Relaxed surfaces of Li8Mg (I4/mmm)

Miller indices refer to the conventional cell with roughly a = 10.3 Å, c = 3.5 Å. A slab's termination, or an adsorbate's site, needn't be the most stable one. Unless it was free, the lattice is the bulk crystal's, which may come from another functional.

A (100) slab (16 Li and 2 Mg atoms), relaxed in RPBE:
18
Lattice="3.438 0 0 0 10.5053 0 0 0 23.1428" pbc="T T F"
Li 0 0 7.056
Li 0 3.42 7.142
Li 0 7.085 7.142
Mg 1.719 5.253 8.93
Li 1.719 1.663 8.968
Li 1.719 8.843 8.968
Li 0 3.421 10.658
Li 0 7.084 10.658
Li 0 0 10.878
Li 1.719 5.253 12.265
Li 1.719 1.832 12.484
Li 1.719 8.674 12.484
Mg 0 0 14.212
Li 0 3.59 14.175
Li 0 6.915 14.175
Li 1.719 1.833 16
Li 1.719 8.673 16
Li 1.719 5.253 16.087

A (100) slab with N added as an adsorbate (32 Li, 4 Mg and 1 N atoms), relaxed in RPBE with the first 24 atoms held:
37
Lattice="6.8761 0 0 0 10.5053 0 0 0 23.1428" pbc="T T F"
Li 0 0 5.806
Li 3.438 0 5.806
Li 0 3.42 5.892
Li 3.438 3.42 5.892
Li 0 7.085 5.892
Li 3.438 7.085 5.892
Li 1.719 1.663 7.718
Li 5.157 1.663 7.718
Mg 1.719 5.253 7.68
Mg 5.157 5.253 7.68
Li 1.719 8.843 7.718
Li 5.157 8.843 7.718
Li 0 3.421 9.408
Li 3.438 3.421 9.408
Li 0 7.084 9.408
Li 3.438 7.084 9.408
Li 0 0 9.628
Li 3.438 0 9.628
Li 1.719 5.253 11.015
Li 5.157 5.253 11.015
Li 1.719 1.832 11.234
Li 5.157 1.832 11.234
Li 1.719 8.674 11.234
Li 5.157 8.674 11.234
Mg 0 0 12.937
Mg 3.438 0 12.98
Li 0 3.582 12.959
Li 0 6.924 12.959
Li 3.438 3.369 13.136
Li 3.438 7.136 13.136
Li 1.705 5.253 14.857
Li 5.171 5.253 14.857
N 0 0 14.962
Li 1.368 1.366 15.064
Li 5.508 1.366 15.064
Li 1.368 9.14 15.064
Li 5.508 9.14 15.064

A (100) slab with N added as an adsorbate (32 Li, 4 Mg and 1 N atoms), relaxed in RPBE with the first 24 atoms held:
37
Lattice="6.8761 0 0 0 10.5053 0 0 0 23.1428" pbc="T T F"
Li 0 0 5.806
Li 3.438 0 5.806
Li 0 3.42 5.892
Li 3.438 3.42 5.892
Li 0 7.085 5.892
Li 3.438 7.085 5.892
Li 1.719 1.663 7.718
Li 5.157 1.663 7.718
Mg 1.719 5.253 7.68
Mg 5.157 5.253 7.68
Li 1.719 8.843 7.718
Li 5.157 8.843 7.718
Li 0 3.421 9.408
Li 3.438 3.421 9.408
Li 0 7.084 9.408
Li 3.438 7.084 9.408
Li 0 0 9.628
Li 3.438 0 9.628
Li 1.719 5.253 11.015
Li 5.157 5.253 11.015
Li 1.719 1.832 11.234
Li 5.157 1.832 11.234
Li 1.719 8.674 11.234
Li 5.157 8.674 11.234
Li 0 3.617 12.923
Li 3.438 6.926 12.939
Mg 0 0.048 12.988
Li 3.438 3.685 13.034
Li 0 6.892 12.954
Mg 3.438 10.314 13.167
Li 1.714 1.886 14.757
Li 5.162 1.886 14.757
N 0 6.911 14.843
Li 1.329 8.298 14.899
Li 5.547 8.298 14.899
Li 1.341 5.564 14.997
Li 5.535 5.564 14.997

A (100) slab (32 Li and 4 Mg atoms), relaxed in RPBE with the first 24 atoms held:
36
Lattice="6.8761 0 0 0 10.5053 0 0 0 23.1428" pbc="T T F"
Li 0 0 5.806
Li 3.438 0 5.806
Li 0 3.42 5.892
Li 3.438 3.42 5.892
Li 0 7.085 5.892
Li 3.438 7.085 5.892
Li 1.719 1.663 7.718
Li 5.157 1.663 7.718
Mg 1.719 5.253 7.68
Mg 5.157 5.253 7.68
Li 1.719 8.843 7.718
Li 5.157 8.843 7.718
Li 0 3.421 9.408
Li 3.438 3.421 9.408
Li 0 7.084 9.408
Li 3.438 7.084 9.408
Li 0 0 9.628
Li 3.438 0 9.628
Li 1.719 5.253 11.015
Li 5.157 5.253 11.015
Li 1.719 1.832 11.234
Li 5.157 1.832 11.234
Li 1.719 8.674 11.234
Li 5.157 8.674 11.234
Li 0 3.594 12.925
Li 3.438 3.593 12.924
Li 0 6.911 12.925
Li 3.438 6.912 12.924
Mg 0 0 12.989
Mg 3.438 0 12.991
Li 1.718 1.847 14.773
Li 5.158 1.847 14.773
Li 1.719 5.253 14.842
Li 5.157 5.253 14.842
Li 1.718 8.658 14.773
Li 5.158 8.658 14.773
